Relaxed structures from a DFT study of these cases:
- HfCl4 adsorbed on a full inhibitor layer of 3-hexyne (bound by hexyne → C6H9* + ½ H2; 2.8 per nm²) on bare TiN(100)
- HfCl4 adsorbed on a full inhibitor layer of 3-hexyne (bound by hexyne → C6H9* + ½ H2; 2.8 per nm²), less one molecule per cell, on bare TiN(100)
- the reaction HfCl4 → HfCl3* + Cl* at a full inhibitor layer of 3-hexyne (bound by hexyne → C6H9* + ½ H2; 2.8 per nm²), less one molecule per cell, on bare TiN(100)

They can include metastable forms and reference structures, such as a clean host or a free molecule. Learned potentials proposed many of the starting structures, and made any amorphous part.

A slab (C30Cl4H45HfN80Ti80), relaxed in r2SCAN+rVV10 with the first 80 atoms held:
240
Lattice="13.3585 0 0 0 13.3585 0 0 0 27.5" pbc="T T F"
N 0 0 6
N 6.679 0 6
Ti 4.676 0.668 6
Ti 11.355 0.668 6
N 2.672 1.336 6
N 9.351 1.336 6
Ti 0.668 2.004 6
Ti 7.347 2.004 6
N 5.343 2.672 6
N 12.023 2.672 6
Ti 3.34 3.34 6
Ti 10.019 3.34 6
N 1.336 4.008 6
N 8.015 4.008 6
Ti 6.011 4.676 6
Ti 12.691 4.676 6
N 4.008 5.343 6
N 10.687 5.343 6
Ti 2.004 6.011 6
Ti 8.683 6.011 6
N 0 6.679 6
N 6.679 6.679 6
Ti 4.676 7.347 6
Ti 11.355 7.347 6
N 2.672 8.015 6
N 9.351 8.015 6
Ti 0.668 8.683 6
Ti 7.347 8.683 6
N 5.343 9.351 6
N 12.023 9.351 6
Ti 3.34 10.019 6
Ti 10.019 10.019 6
N 1.336 10.687 6
N 8.015 10.687 6
Ti 6.011 11.355 6
Ti 12.691 11.355 6
N 4.008 12.023 6
N 10.687 12.023 6
Ti 2.004 12.691 6
Ti 8.683 12.691 6
Ti 0 0 8.112
Ti 6.679 0 8.112
N 4.676 0.668 8.112
N 11.355 0.668 8.112
Ti 2.672 1.336 8.112
Ti 9.351 1.336 8.112
N 0.668 2.004 8.112
N 7.347 2.004 8.112
Ti 5.343 2.672 8.112
Ti 12.023 2.672 8.112
N 3.34 3.34 8.112
N 10.019 3.34 8.112
Ti 1.336 4.008 8.112
Ti 8.015 4.008 8.112
N 6.011 4.676 8.112
N 12.691 4.676 8.112
Ti 4.008 5.343 8.112
Ti 10.687 5.343 8.112
N 2.004 6.011 8.112
N 8.683 6.011 8.112
Ti 0 6.679 8.112
Ti 6.679 6.679 8.112
N 4.676 7.347 8.112
N 11.355 7.347 8.112
Ti 2.672 8.015 8.112
Ti 9.351 8.015 8.112
N 0.668 8.683 8.112
N 7.347 8.683 8.112
Ti 5.343 9.351 8.112
Ti 12.023 9.351 8.112
N 3.34 10.019 8.112
N 10.019 10.019 8.112
Ti 1.336 10.687 8.112
Ti 8.015 10.687 8.112
N 6.011 11.355 8.112
N 12.691 11.355 8.112
Ti 4.008 12.023 8.112
Ti 10.687 12.023 8.112
N 2.004 12.691 8.112
N 8.683 12.691 8.112
Ti 4.702 0.652 10.225
Ti 11.343 0.654 10.25
N 2.678 1.335 10.236
Ti 0.654 1.991 10.223
Ti 7.359 1.983 10.217
N 5.349 2.673 10.234
Ti 10.036 3.348 10.228
Ti 3.348 3.362 10.215
N 1.331 4.008 10.243
N 8.014 4.008 10.232
Ti 5.991 4.703 10.217
Ti 12.664 4.679 10.201
N 4.006 5.348 10.239
N 10.682 5.344 10.241
Ti 2.033 6.008 10.223
Ti 8.689 6.012 10.234
N 0.009 6.683 10.234
Ti 4.693 7.342 10.238
Ti 11.347 7.339 10.225
N 2.672 8.017 10.239
N 9.341 8.022 10.25
Ti 0.656 8.719 10.21
Ti 7.315 8.686 10.239
N 12.016 9.355 10.249
Ti 3.36 10.014 10.236
Ti 10.02 10.038 10.244
N 1.339 10.688 10.247
Ti 6.033 11.355 10.236
N 4.011 12.022 10.243
Ti 1.979 12.67 10.216
N 6.681 13.356 10.248
N 9.356 1.337 10.266
N 12.021 2.666 10.254
N 6.685 6.679 10.254
N 5.341 9.351 10.255
N 8.018 10.679 10.256
N 10.683 12.024 10.269
Ti 8.668 12.688 10.256
N 13.35 13.355 10.253
Ti 12.691 11.358 10.406
Ti 2.68 1.349 12.213
Ti 5.345 2.669 12.22
Ti 1.33 4.007 12.24
Ti 8.024 4.026 12.216
Ti 0.011 6.666 12.216
Ti 2.665 7.998 12.239
Ti 9.339 8.002 12.243
Ti 4.026 12.04 12.241
Ti 0.024 0.051 12.338
N 0.684 2.034 12.323
N 7.338 2.045 12.285
Ti 12.029 2.695 12.28
N 10.014 3.341 12.323
N 6.022 4.648 12.287
N 12.709 4.686 12.28
N 11.348 7.32 12.328
N 4.66 7.361 12.332
N 0.68 8.663 12.289
N 7.344 8.652 12.318
Ti 12.022 9.294 12.33
N 3.365 10.014 12.327
N 10.006 9.997 12.329
N 5.999 11.379 12.326
N 2.029 12.707 12.303
N 8.667 12.691 12.336
N 4.669 0.678 12.372
N 11.348 0.693 12.355
Ti 9.328 1.359 12.352
N 3.335 3.327 12.358
Ti 3.985 5.324 12.392
Ti 10.711 5.355 12.44
N 1.99 6.009 12.365
N 8.688 6.007 12.368
Ti 6.637 6.663 12.366
Ti 1.393 10.67 12.352
Ti 7.959 10.663 12.365
Ti 10.64 12.033 12.363
Ti 6.695 0.006 12.456
Ti 5.304 9.34 12.48
N 12.708 11.348 12.564
C 6.846 0.272 14.637
C 10.892 4.998 14.649
C 4.083 5.308 14.61
H 8.747 2.832 14.736
H 9.982 4.389 14.663
C 5.469 9.439 14.715
C 1.75 10.711 14.696
H 2.694 12.644 14.729
Cl 0.241 0.27 14.815
H 7.243 4.285 14.82
C 5.202 5.88 14.78
C 6.49 6.299 14.791
H 2.521 7.507 14.789
Cl 12.125 8.962 14.795
H 9.854 9.509 14.814
C 6.601 10.032 14.761
C 7.888 10.403 14.793
Hf 12.857 11.287 14.776
Cl 10.53 12.088 14.835
C 7.905 0.971 14.853
H 8.502 5.545 14.917
H 8.508 8.348 14.868
H 3.804 11.273 14.9
C 8.962 1.785 14.958
C 11.969 4.155 15.012
C 1.817 9.445 15.033
H 8.125 11.441 15.01
H 2.195 4.423 15.141
H 6.682 7.334 15.066
C 7.505 5.268 15.235
C 8.865 9.327 15.209
C 2.828 11.674 15.212
H 4.823 0.428 15.278
H 3.993 2.662 15.319
H 10.108 6.946 15.29
H 11.093 1.468 15.354
C 12.941 3.546 15.441
C 1.867 8.179 15.356
C 3.167 4.652 15.593
C 10.767 6.154 15.646
C 5.774 0.041 15.666
H 11.74 6.605 15.825
H 5.624 12.317 15.757
C 10.147 1.593 15.881
H 4.493 7.944 15.877
C 4.822 8.979 16.005
C 3.825 3.38 16.129
H 1.291 2.491 16.156
H 3.909 9.54 16.177
H 7.521 5.142 16.324
H 0.605 6.697 16.266
H 8.956 9.266 16.299
H 2.967 5.335 16.425
H 10.006 0.734 16.533
H 10.245 2.487 16.501
C 0.324 2.86 16.503
H 4.795 3.618 16.566
H 10.383 5.808 16.612
C 1.19 7.576 16.553
C 2.821 11.877 16.726
H 13.117 1.973 16.803
H 6.254 1.721 16.947
H 3.215 2.895 16.893
C 6.083 0.646 17.031
H 0.532 8.298 17.034
H 3.725 12.396 17.046
H 1.956 12.463 17.034
H 6.621 8.485 17.129
C 5.72 9.094 17.232
Cl 12.809 11.25 17.195
H 1.935 7.246 17.285
H 2.767 10.924 17.255
H 6.989 0.2 17.448
H 6.037 10.128 17.393
H 1.079 4.66 17.474
H 5.267 0.487 17.739
C 0.509 3.765 17.724
H 12.898 4.084 18.108
H 5.189 8.761 18.127
H 1.036 3.229 18.515

A slab (C30Cl4H45HfN80Ti80), relaxed in r2SCAN+rVV10 with the first 80 atoms held:
240
Lattice="13.3585 0 0 0 13.3585 0 0 0 27.5" pbc="T T F"
N 0 0 6
N 6.679 0 6
Ti 4.676 0.668 6
Ti 11.355 0.668 6
N 2.672 1.336 6
N 9.351 1.336 6
Ti 0.668 2.004 6
Ti 7.347 2.004 6
N 5.343 2.672 6
N 12.023 2.672 6
Ti 3.34 3.34 6
Ti 10.019 3.34 6
N 1.336 4.008 6
N 8.015 4.008 6
Ti 6.011 4.676 6
Ti 12.691 4.676 6
N 4.008 5.343 6
N 10.687 5.343 6
Ti 2.004 6.011 6
Ti 8.683 6.011 6
N 0 6.679 6
N 6.679 6.679 6
Ti 4.676 7.347 6
Ti 11.355 7.347 6
N 2.672 8.015 6
N 9.351 8.015 6
Ti 0.668 8.683 6
Ti 7.347 8.683 6
N 5.343 9.351 6
N 12.023 9.351 6
Ti 3.34 10.019 6
Ti 10.019 10.019 6
N 1.336 10.687 6
N 8.015 10.687 6
Ti 6.011 11.355 6
Ti 12.691 11.355 6
N 4.008 12.023 6
N 10.687 12.023 6
Ti 2.004 12.691 6
Ti 8.683 12.691 6
Ti 0 0 8.112
Ti 6.679 0 8.112
N 4.676 0.668 8.112
N 11.355 0.668 8.112
Ti 2.672 1.336 8.112
Ti 9.351 1.336 8.112
N 0.668 2.004 8.112
N 7.347 2.004 8.112
Ti 5.343 2.672 8.112
Ti 12.023 2.672 8.112
N 3.34 3.34 8.112
N 10.019 3.34 8.112
Ti 1.336 4.008 8.112
Ti 8.015 4.008 8.112
N 6.011 4.676 8.112
N 12.691 4.676 8.112
Ti 4.008 5.343 8.112
Ti 10.687 5.343 8.112
N 2.004 6.011 8.112
N 8.683 6.011 8.112
Ti 0 6.679 8.112
Ti 6.679 6.679 8.112
N 4.676 7.347 8.112
N 11.355 7.347 8.112
Ti 2.672 8.015 8.112
Ti 9.351 8.015 8.112
N 0.668 8.683 8.112
N 7.347 8.683 8.112
Ti 5.343 9.351 8.112
Ti 12.023 9.351 8.112
N 3.34 10.019 8.112
N 10.019 10.019 8.112
Ti 1.336 10.687 8.112
Ti 8.015 10.687 8.112
N 6.011 11.355 8.112
N 12.691 11.355 8.112
Ti 4.008 12.023 8.112
Ti 10.687 12.023 8.112
N 2.004 12.691 8.112
N 8.683 12.691 8.112
N 13.351 0.002 10.24
Ti 4.703 0.658 10.217
Ti 11.334 0.693 10.243
N 2.674 1.333 10.233
Ti 0.648 2.006 10.218
Ti 7.369 1.983 10.225
N 5.352 2.676 10.236
Ti 10.047 3.341 10.241
Ti 3.347 3.359 10.216
N 1.334 4.015 10.238
N 8.016 4.008 10.242
Ti 5.99 4.709 10.22
Ti 12.664 4.666 10.218
N 4.004 5.353 10.248
Ti 2.033 6.027 10.244
Ti 8.689 6.016 10.247
N 0.006 6.681 10.238
Ti 11.35 7.324 10.235
N 9.343 8.014 10.248
Ti 0.689 8.71 10.212
Ti 7.316 8.673 10.246
N 12.016 9.348 10.238
Ti 3.348 9.998 10.247
Ti 9.989 10.023 10.231
N 1.346 10.689 10.242
N 8.014 10.679 10.249
Ti 6.036 11.346 10.246
Ti 12.711 11.352 10.224
N 4.014 12.016 10.245
N 10.684 12.027 10.244
Ti 1.996 12.664 10.218
Ti 8.658 12.696 10.232
N 6.678 13.355 10.244
N 9.353 1.336 10.255
N 12.027 2.668 10.253
N 10.681 5.341 10.257
N 6.678 6.68 10.263
Ti 4.678 7.356 10.262
N 2.673 8.016 10.261
N 5.34 9.354 10.263
Ti 0.002 -0.001 12.229
Ti 2.675 1.336 12.208
Ti 5.345 2.67 12.221
Ti 1.338 4.005 12.222
Ti 8.019 4.018 12.224
Ti 13.351 6.682 12.232
Ti 9.356 8.001 12.248
Ti 12.021 9.357 12.218
Ti 4.009 12.022 12.235
Ti 10.691 12.028 12.231
N 4.664 0.673 12.349
N 0.693 1.995 12.335
N 7.34 2.033 12.312
N 9.998 3.322 12.333
N 6.022 4.65 12.303
N 12.715 4.697 12.295
N 0.631 8.685 12.279
N 7.356 8.658 12.327
N 3.359 10.03 12.334
N 10.031 10.015 12.344
Ti 8.012 10.678 12.345
N 6.006 11.383 12.319
N 8.694 12.672 12.324
Ti 6.675 0.013 12.392
N 11.364 0.663 12.379
Ti 9.331 1.327 12.373
Ti 12.046 2.678 12.378
N 3.333 3.32 12.354
Ti 3.994 5.325 12.388
Ti 10.706 5.316 12.404
N 1.995 6.006 12.354
N 8.683 6.002 12.38
Ti 6.637 6.661 12.394
N 4.66 7.375 12.367
N 11.358 7.352 12.393
Ti 2.649 8.039 12.362
Ti 1.329 10.706 12.389
N 12.68 11.36 12.378
N 2.009 12.706 12.36
Ti 5.344 9.37 12.48
H 0.873 6.283 14.52
C 6.689 0.195 14.65
C 4.072 5.173 14.646
C 1.469 10.659 14.64
C 12.49 2.89 14.686
C 10.759 4.864 14.731
C 5.667 9.642 14.707
C 7.853 0.66 14.836
C 9.148 1.084 14.818
H 4.31 1.559 14.811
C 11.632 3.794 14.802
H 9.721 4.538 14.784
C 5.146 5.814 14.825
C 6.388 6.381 14.805
C 2.033 8.113 14.781
H 8.92 8.374 14.792
C 1.814 9.452 14.828
C 6.871 10.081 14.781
C 8.173 10.4 14.818
H 13.278 7.752 14.891
H 10.197 9.613 14.903
H 10.189 12.53 14.851
H 9.319 2.145 15.015
H 7.53 4.545 14.963
H 6.441 7.451 15.012
H 3.021 7.717 15.005
H 8.431 11.444 14.982
H 1.585 12.738 15
H 11.219 0.581 15.107
H 13.198 0.945 15.15
H 2.036 4.73 15.086
C 0.855 7.224 15.086
H 4.889 12.479 15.054
H 1.054 2.181 15.157
H 8.477 6.032 15.169
H 10.752 7.008 15.174
C 9.185 9.351 15.221
C 10.242 0.16 15.327
H 3.154 3.423 15.334
C 7.522 5.561 15.384
C 0.014 1.985 15.451
C 3.036 4.504 15.476
C 1.182 11.845 15.495
H 0.092 11.988 15.514
C 5.507 13.259 15.518
C 11.057 6.062 15.626
C 4.658 1.147 15.763
H 12.122 6.123 15.831
H 3.951 9.967 15.935
H 4.549 8.338 15.961
C 4.875 9.383 15.967
H 0.826 6.907 16.141
H 5.236 1.923 16.27
H 9.203 9.204 16.306
H 3.781 0.912 16.373
H 10.173 13.345 16.407
H 7.439 5.444 16.471
H 5.838 12.849 16.478
H 10.548 5.974 16.592
H 2.807 11.66 16.921
C 1.72 11.768 16.92
C 13.216 2.126 16.962
C 3.105 4.845 16.961
H 2.983 5.918 17.114
H 12.207 1.848 17.272
H 0.025 3.162 17.261
H 6.517 9 17.326
Cl 12.149 9.203 17.338
C 5.641 9.65 17.257
H 5.996 10.682 17.299
H 4.076 4.56 17.371
H 1.303 10.909 17.444
H 0.572 1.494 17.494
H 2.326 4.324 17.523
H 1.467 12.669 17.483
H 5.015 9.468 18.133
Cl 2.304 8.35 18.484
Cl 12.935 5.78 18.831
Hf 0.059 8.033 18.869
Cl 12.931 8.848 20.963

A slab (C30Cl4H45HfN80Ti80), relaxed in r2SCAN+rVV10 with the first 80 atoms held:
240
Lattice="13.3585 0 0 0 13.3585 0 0 0 27.5" pbc="T T F"
N 0 0 6
N 6.679 0 6
Ti 4.676 0.668 6
Ti 11.355 0.668 6
N 2.672 1.336 6
N 9.351 1.336 6
Ti 0.668 2.004 6
Ti 7.347 2.004 6
N 5.343 2.672 6
N 12.023 2.672 6
Ti 3.34 3.34 6
Ti 10.019 3.34 6
N 1.336 4.008 6
N 8.015 4.008 6
Ti 6.011 4.676 6
Ti 12.691 4.676 6
N 4.008 5.343 6
N 10.687 5.343 6
Ti 2.004 6.011 6
Ti 8.683 6.011 6
N 0 6.679 6
N 6.679 6.679 6
Ti 4.676 7.347 6
Ti 11.355 7.347 6
N 2.672 8.015 6
N 9.351 8.015 6
Ti 0.668 8.683 6
Ti 7.347 8.683 6
N 5.343 9.351 6
N 12.023 9.351 6
Ti 3.34 10.019 6
Ti 10.019 10.019 6
N 1.336 10.687 6
N 8.015 10.687 6
Ti 6.011 11.355 6
Ti 12.691 11.355 6
N 4.008 12.023 6
N 10.687 12.023 6
Ti 2.004 12.691 6
Ti 8.683 12.691 6
Ti 0 0 8.112
Ti 6.679 0 8.112
N 4.676 0.668 8.112
N 11.355 0.668 8.112
Ti 2.672 1.336 8.112
Ti 9.351 1.336 8.112
N 0.668 2.004 8.112
N 7.347 2.004 8.112
Ti 5.343 2.672 8.112
Ti 12.023 2.672 8.112
N 3.34 3.34 8.112
N 10.019 3.34 8.112
Ti 1.336 4.008 8.112
Ti 8.015 4.008 8.112
N 6.011 4.676 8.112
N 12.691 4.676 8.112
Ti 4.008 5.343 8.112
Ti 10.687 5.343 8.112
N 2.004 6.011 8.112
N 8.683 6.011 8.112
Ti 0 6.679 8.112
Ti 6.679 6.679 8.112
N 4.676 7.347 8.112
N 11.355 7.347 8.112
Ti 2.672 8.015 8.112
Ti 9.351 8.015 8.112
N 0.668 8.683 8.112
N 7.347 8.683 8.112
Ti 5.343 9.351 8.112
Ti 12.023 9.351 8.112
N 3.34 10.019 8.112
N 10.019 10.019 8.112
Ti 1.336 10.687 8.112
Ti 8.015 10.687 8.112
N 6.011 11.355 8.112
N 12.691 11.355 8.112
Ti 4.008 12.023 8.112
Ti 10.687 12.023 8.112
N 2.004 12.691 8.112
N 8.683 12.691 8.112
N 13.351 0.002 10.24
Ti 4.703 0.658 10.219
Ti 11.335 0.692 10.242
N 2.675 1.333 10.234
Ti 0.648 2.006 10.218
Ti 7.367 1.983 10.227
N 5.352 2.675 10.238
Ti 10.049 3.343 10.241
Ti 3.349 3.359 10.217
N 1.335 4.014 10.237
N 8.017 4.008 10.243
Ti 5.99 4.708 10.222
Ti 12.664 4.666 10.217
N 4.004 5.352 10.248
Ti 2.033 6.024 10.243
Ti 8.688 6.017 10.247
N 0.006 6.68 10.236
Ti 11.351 7.323 10.237
N 9.343 8.015 10.248
Ti 0.686 8.71 10.208
Ti 7.314 8.675 10.246
N 12.015 9.348 10.237
Ti 9.989 10.023 10.231
N 1.345 10.688 10.24
N 8.013 10.679 10.25
Ti 6.034 11.349 10.246
Ti 12.711 11.352 10.222
N 4.013 12.017 10.247
N 10.684 12.026 10.244
Ti 1.996 12.664 10.219
Ti 8.655 12.695 10.231
N 6.678 13.356 10.245
N 9.354 1.336 10.253
N 12.027 2.668 10.253
N 10.681 5.341 10.257
N 6.679 6.68 10.262
Ti 4.679 7.354 10.26
N 2.673 8.016 10.26
N 5.338 9.355 10.264
Ti 3.345 10 10.25
Ti -0.001 0 12.228
Ti 2.673 1.336 12.21
Ti 5.345 2.668 12.226
Ti 1.34 4.005 12.221
Ti 8.019 4.018 12.224
Ti 13.348 6.68 12.235
Ti 9.357 8.003 12.25
Ti 12.022 9.356 12.218
Ti 4.009 12.023 12.24
Ti 10.689 12.026 12.231
N 0.694 1.995 12.334
N 7.343 2.034 12.309
N 9.999 3.322 12.331
N 6.022 4.65 12.305
N 12.714 4.698 12.291
N 1.997 6.004 12.348
Ti 2.644 8.034 12.345
N 0.633 8.68 12.264
N 7.354 8.659 12.326
N 3.351 10.031 12.346
N 10.031 10.016 12.346
Ti 8.008 10.679 12.346
N 6.006 11.385 12.319
N 8.695 12.673 12.321
Ti 6.677 0.016 12.405
N 4.664 0.672 12.358
N 11.365 0.663 12.374
Ti 9.339 1.326 12.356
Ti 12.05 2.68 12.38
N 3.333 3.321 12.359
Ti 3.994 5.323 12.396
Ti 10.704 5.317 12.406
N 8.683 6.003 12.378
Ti 6.637 6.663 12.389
N 4.659 7.375 12.364
N 11.357 7.352 12.395
Ti 1.33 10.71 12.394
N 12.678 11.361 12.371
N 2.004 12.704 12.369
Ti 5.337 9.367 12.472
H 0.799 6.152 14.465
C 6.777 0.232 14.632
C 1.33 10.511 14.619
C 12.527 2.913 14.685
C 10.743 4.841 14.731
C 4.091 5.217 14.652
C 5.633 9.646 14.695
C 7.953 0.679 14.83
C 9.246 1.08 14.841
C 11.64 3.789 14.793
H 9.714 4.487 14.764
C 5.173 5.851 14.825
C 6.418 6.402 14.811
H 13.175 7.618 14.792
C 1.934 7.984 14.829
H 8.891 8.378 14.779
C 1.715 9.309 14.825
C 6.833 10.088 14.787
C 8.138 10.403 14.817
H 4.434 1.665 14.86
H 10.162 9.62 14.92
H 10.224 12.497 14.904
H 11.312 0.525 15.045
H 9.446 2.143 14.988
H 7.527 4.55 14.969
C 0.74 7.087 15.039
H 6.486 7.476 14.994
H 8.4 11.446 14.983
H 2.384 13.047 15.038
H 1.116 2.221 15.096
H 8.504 6.022 15.144
H 2.914 7.578 15.066
H 2.072 4.744 15.15
H 10.73 6.975 15.238
C 9.148 9.351 15.222
H 0.05 12.106 15.224
H 4.966 12.597 15.176
C 10.335 0.145 15.331
H 13.251 1.012 15.318
C 7.545 5.569 15.379
C 0.096 2.077 15.478
H 3.237 3.508 15.516
C 5.634 0.009 15.576
C 3.08 4.593 15.551
C 0.927 11.56 15.598
C 10.996 6.012 15.679
C 4.853 1.303 15.805
H 4.507 8.291 15.873
C 4.803 9.343 15.916
H 3.865 9.904 15.863
C 2.051 12.528 15.94
H 12.045 6.059 15.96
H 0.646 6.779 16.086
H 5.505 2.085 16.201
H 9.153 9.191 16.305
H 10.318 0.023 16.419
H 2.905 11.993 16.358
H 4.027 1.15 16.503
H 7.477 5.466 16.468
H 0.581 11.077 16.532
H 6.001 12.989 16.536
H 10.422 5.9 16.604
H 1.719 13.271 16.667
C 0.04 2.408 16.967
C 3.147 5.077 16.997
H 0.228 3.473 17.119
H 2.976 6.154 17.056
C 5.516 9.602 17.238
H 6.43 9.006 17.304
Cl 12.09 9.019 17.292
H 5.8 10.653 17.333
H 12.411 2.182 17.372
H 4.134 4.876 17.418
H 0.783 1.842 17.533
H 2.401 4.575 17.618
H 4.88 9.34 18.086
Cl 12.536 12.611 18.593
Cl 2.108 10.108 18.753
Hf 13.177 10.398 18.791
Cl 12.482 9.72 20.876

A slab (C30Cl4H45HfN80Ti80), relaxed in r2SCAN+rVV10 with the first 80 atoms held:
240
Lattice="13.3585 0 0 0 13.3585 0 0 0 27.5" pbc="T T F"
N 0 0 6
N 6.679 0 6
Ti 4.676 0.668 6
Ti 11.355 0.668 6
N 2.672 1.336 6
N 9.351 1.336 6
Ti 0.668 2.004 6
Ti 7.347 2.004 6
N 5.343 2.672 6
N 12.023 2.672 6
Ti 3.34 3.34 6
Ti 10.019 3.34 6
N 1.336 4.008 6
N 8.015 4.008 6
Ti 6.011 4.676 6
Ti 12.691 4.676 6
N 4.008 5.343 6
N 10.687 5.343 6
Ti 2.004 6.011 6
Ti 8.683 6.011 6
N 0 6.679 6
N 6.679 6.679 6
Ti 4.676 7.347 6
Ti 11.355 7.347 6
N 2.672 8.015 6
N 9.351 8.015 6
Ti 0.668 8.683 6
Ti 7.347 8.683 6
N 5.343 9.351 6
N 12.023 9.351 6
Ti 3.34 10.019 6
Ti 10.019 10.019 6
N 1.336 10.687 6
N 8.015 10.687 6
Ti 6.011 11.355 6
Ti 12.691 11.355 6
N 4.008 12.023 6
N 10.687 12.023 6
Ti 2.004 12.691 6
Ti 8.683 12.691 6
Ti 0 0 8.112
Ti 6.679 0 8.112
N 4.676 0.668 8.112
N 11.355 0.668 8.112
Ti 2.672 1.336 8.112
Ti 9.351 1.336 8.112
N 0.668 2.004 8.112
N 7.347 2.004 8.112
Ti 5.343 2.672 8.112
Ti 12.023 2.672 8.112
N 3.34 3.34 8.112
N 10.019 3.34 8.112
Ti 1.336 4.008 8.112
Ti 8.015 4.008 8.112
N 6.011 4.676 8.112
N 12.691 4.676 8.112
Ti 4.008 5.343 8.112
Ti 10.687 5.343 8.112
N 2.004 6.011 8.112
N 8.683 6.011 8.112
Ti 0 6.679 8.112
Ti 6.679 6.679 8.112
N 4.676 7.347 8.112
N 11.355 7.347 8.112
Ti 2.672 8.015 8.112
Ti 9.351 8.015 8.112
N 0.668 8.683 8.112
N 7.347 8.683 8.112
Ti 5.343 9.351 8.112
Ti 12.023 9.351 8.112
N 3.34 10.019 8.112
N 10.019 10.019 8.112
Ti 1.336 10.687 8.112
Ti 8.015 10.687 8.112
N 6.011 11.355 8.112
N 12.691 11.355 8.112
Ti 4.008 12.023 8.112
Ti 10.687 12.023 8.112
N 2.004 12.691 8.112
N 8.683 12.691 8.112
Ti 4.704 0.653 10.224
Ti 11.342 0.654 10.25
N 2.678 1.335 10.234
Ti 0.654 1.991 10.222
Ti 7.36 1.982 10.219
N 5.349 2.673 10.234
Ti 10.036 3.348 10.229
Ti 3.348 3.362 10.213
N 1.331 4.009 10.243
N 8.014 4.008 10.233
Ti 5.992 4.704 10.217
Ti 12.663 4.679 10.2
N 4.006 5.348 10.24
N 10.682 5.344 10.241
Ti 2.034 6.013 10.227
Ti 8.69 6.012 10.234
N 0.007 6.682 10.233
Ti 4.689 7.343 10.245
Ti 11.346 7.339 10.225
N 2.671 8.017 10.238
N 9.341 8.022 10.25
Ti 0.66 8.718 10.209
Ti 7.314 8.684 10.24
N 12.017 9.356 10.25
Ti 3.36 10.009 10.238
Ti 10.018 10.038 10.244
N 1.34 10.69 10.245
Ti 6.034 11.354 10.237
N 4.012 12.021 10.243
Ti 1.981 12.671 10.215
N 6.682 13.356 10.249
N 9.356 1.337 10.265
N 12.021 2.666 10.254
N 6.684 6.679 10.254
N 5.341 9.351 10.259
N 8.018 10.678 10.255
N 10.683 12.024 10.269
Ti 8.669 12.688 10.257
N 13.35 13.355 10.252
Ti 12.691 11.359 10.405
Ti 2.679 1.348 12.21
Ti 5.345 2.667 12.22
Ti 1.329 4.008 12.239
Ti 8.025 4.027 12.216
Ti 0.007 6.664 12.214
Ti 9.341 8.003 12.244
Ti 4.03 12.042 12.241
Ti 0.023 0.053 12.337
N 0.684 2.034 12.321
N 7.338 2.044 12.289
Ti 12.029 2.696 12.28
N 3.334 3.327 12.345
N 10.014 3.342 12.325
N 6.024 4.649 12.286
N 12.708 4.686 12.278
N 11.348 7.321 12.33
N 4.658 7.359 12.344
Ti 2.651 7.995 12.257
N 0.673 8.665 12.274
N 7.343 8.651 12.317
Ti 12.027 9.293 12.328
N 3.368 10.017 12.323
N 10.009 9.997 12.328
Ti 1.4 10.682 12.346
N 6 11.378 12.329
N 2.031 12.709 12.303
N 8.669 12.689 12.335
N 4.67 0.679 12.374
N 11.349 0.693 12.355
Ti 9.328 1.359 12.355
Ti 3.989 5.321 12.389
Ti 10.71 5.354 12.441
N 1.987 6.004 12.368
N 8.688 6.007 12.368
Ti 6.637 6.664 12.371
Ti 7.959 10.662 12.362
Ti 10.642 12.032 12.364
Ti 6.697 0.006 12.46
Ti 5.302 9.341 12.487
N 12.711 11.349 12.563
H 2.843 7.644 14.534
C 6.868 0.246 14.645
C 4.123 5.217 14.619
H 8.748 2.827 14.733
H 9.984 4.409 14.673
C 10.905 5.002 14.652
C 5.477 9.455 14.731
C 1.769 10.751 14.691
Cl 0.232 0.281 14.814
C 7.918 0.96 14.85
H 7.325 4.335 14.809
C 5.209 5.846 14.791
C 6.482 6.315 14.79
H 8.521 8.315 14.835
Cl 12.191 8.949 14.801
H 9.877 9.468 14.78
C 6.624 10.021 14.76
C 7.915 10.375 14.787
Hf 12.868 11.291 14.773
Cl 10.537 12.077 14.84
H 2.682 12.695 14.76
H 3.905 2.476 14.857
H 8.524 5.647 14.94
C 1.92 9.47 14.918
H 3.805 11.336 14.935
C 8.971 1.781 14.951
C 11.975 4.147 15.002
H 8.164 11.41 15.009
H 6.638 7.355 15.07
C 2.072 8.183 15.104
H 2.248 4.32 15.165
C 7.535 5.324 15.239
C 8.889 9.289 15.181
C 2.822 11.724 15.241
H 11.103 1.459 15.336
H 10.178 6.97 15.305
H 4.876 0.406 15.38
C 12.952 3.541 15.428
C 3.265 4.43 15.557
C 10.816 6.158 15.654
H 5.656 12.248 15.727
C 5.83 13.329 15.7
C 3.898 3.055 15.786
H 0.907 6.518 15.808
H 11.804 6.579 15.83
C 10.162 1.592 15.867
H 4.531 7.979 15.945
C 4.86 9.016 16.048
H 4.931 3.163 16.119
H 1.302 2.5 16.167
C 1.44 7.388 16.207
H 3.95 9.581 16.233
H 7.537 5.185 16.326
H 8.992 9.215 16.27
H 10.021 0.741 16.529
H 3.357 2.478 16.539
H 10.267 2.492 16.478
C 0.334 2.875 16.503
H 3.177 4.946 16.517
H 10.429 5.818 16.622
H 13.128 1.993 16.822
H 0.737 7.999 16.772
C 2.803 11.921 16.754
H 2.206 7.014 16.893
C 6.213 0.469 17.089
H 6.409 1.544 17.079
H 6.683 8.536 17.137
H 3.702 12.446 17.077
H 1.932 12.5 17.06
Cl 12.832 11.238 17.19
C 5.786 9.148 17.252
H 2.754 10.966 17.28
H 1.049 4.718 17.422
H 6.107 10.184 17.393
H 7.124 13.332 17.431
C 0.516 3.81 17.703
H 5.426 0.275 17.821
H 12.904 4.105 18.104
H 5.274 8.828 18.162
H 1.08 3.307 18.491
